Relaxed crystal structures

CaMnSi2O6 (C2/c), relaxed in PBE:
{"group": "C2/c", "cell": {"a": 10.08, "b": 9.199, "c": 5.342, "beta": 105.59}, "sites": [["Ca", "4e", 0, 0.2009, 0.25], ["Mn", "4e", 0, 0.5951, 0.25], ["Si", "8f", 0.2126, 0.0922, 0.7606], ["O", "8f", 0.1204, 0.4063, 0.1536], ["O", "8f", 0.1355, 0.2437, 0.6714], ["O", "8f", 0.152, 0.0165, -0.0041]]}

Mn3Nb6O11 (P-3m1), relaxed in PBE:
{"group": "P-3m1", "cell": {"a": 6.106, "c": 7.63}, "sites": [["Nb", "6i", 0.1546, -0.1546, 0.15], ["Mn", "1b", 0, 0, 0.5], ["Mn", "2d", "1/3", "2/3", 0.5707], ["O", "3e", 0.5, 0, 0], ["O", "6i", -0.1578, 0.1578, 0.3177], ["O", "2d", "1/3", "2/3", 0.3065]]}

MnZr(BO3)2 (R-3), relaxed in PBE:
{"group": "R-3", "cell": {"a": 4.852, "c": 15.618}, "sites": [["Mn", "3a", 0, 0, 0], ["Zr", "3b", 0, 0, 0.5], ["B", "6c", 0, 0, 0.2486], ["O", "18f", 0.279, -0.0131, 0.2478]]}

MnHfTaO6 (P42nm), relaxed in PBE:
{"group": "P4_2nm", "cell": {"a": 4.822, "c": 9.211}, "sites": [["Mn", "2a", 0, 0, 0], ["Hf", "2a", 0, 0, 0.3323], ["Ta", "2a", 0, 0, 0.6654], ["O", "4c", 0.3094, 0.3094, 0.0094], ["O", "4c", 0.3122, 0.3122, 0.3376], ["O", "4c", 0.3009, 0.3009, 0.6617]]}

HfO2 (P21/c), no spin, relaxed in PBE:
{"group": "P2_1/c", "cell": {"a": 5.161, "b": 5.212, "c": 5.352, "beta": 99.66}, "sites": [["Hf", "4e", 0.2757, 0.0429, 0.2083], ["O", "4e", 0.0672, 0.3286, 0.3485], ["O", "4e", 0.4492, 0.7572, 0.4767]]}

Mn2Hf2Ta2O11 (C2/m), relaxed in PBE:
{"group": "C2/m", "cell": {"a": 11.801, "b": 3.953, "c": 10.131, "beta": 98.47}, "sites": [["Mn", "4i", 0.7669, 0, 0.8867], ["Ta", "4i", 0.0444, 0, 0.8214], ["Hf", "4i", 0.8659, 0, 0.5437], ["O", "2a", 0, 0, 0], ["O", "4i", 0.3186, 0, 0.5185], ["O", "4i", 0.0477, 0, 0.6215], ["O", "4i", 0.8751, 0, 0.7487], ["O", "4i", 0.5648, 0, 0.8202], ["O", "4i", 0.211, 0, 0.8969]]}

Mn2Hf2Ta3O13 (C2/m), relaxed in PBE:
{"group": "C2/m", "cell": {"a": 11.034, "b": 3.975, "c": 13.241, "beta": 109.55}, "sites": [["Ta", "2a", 0, 0, 0], ["Ta", "4i", 0.2217, 0, 0.2992], ["Mn", "4i", 0.3354, 0, 0.0887], ["Hf", "4i", 0.5387, 0, 0.3905], ["O", "2b", 0, 0.5, 0], ["O", "4i", 0.843, 0, 0.0436], ["O", "4i", 0.1142, 0, 0.1561], ["O", "4i", 0.3742, 0, 0.2532], ["O", "4i", 0.6953, 0, 0.3209], ["O", "4i", 0.0825, 0, 0.3756], ["O", "4i", 0.379, 0, 0.446]]}

MnTa3O6 (P63/mcm), relaxed in PBE:
{"group": "P6_3/mcm", "cell": {"a": 5.111, "c": 11.086}, "sites": [["Mn", "2b", 0, 0, 0], ["Ta", "6g", 0.3472, 0, 0.25], ["O", "12k", 0.6822, 0, 0.1363]]}
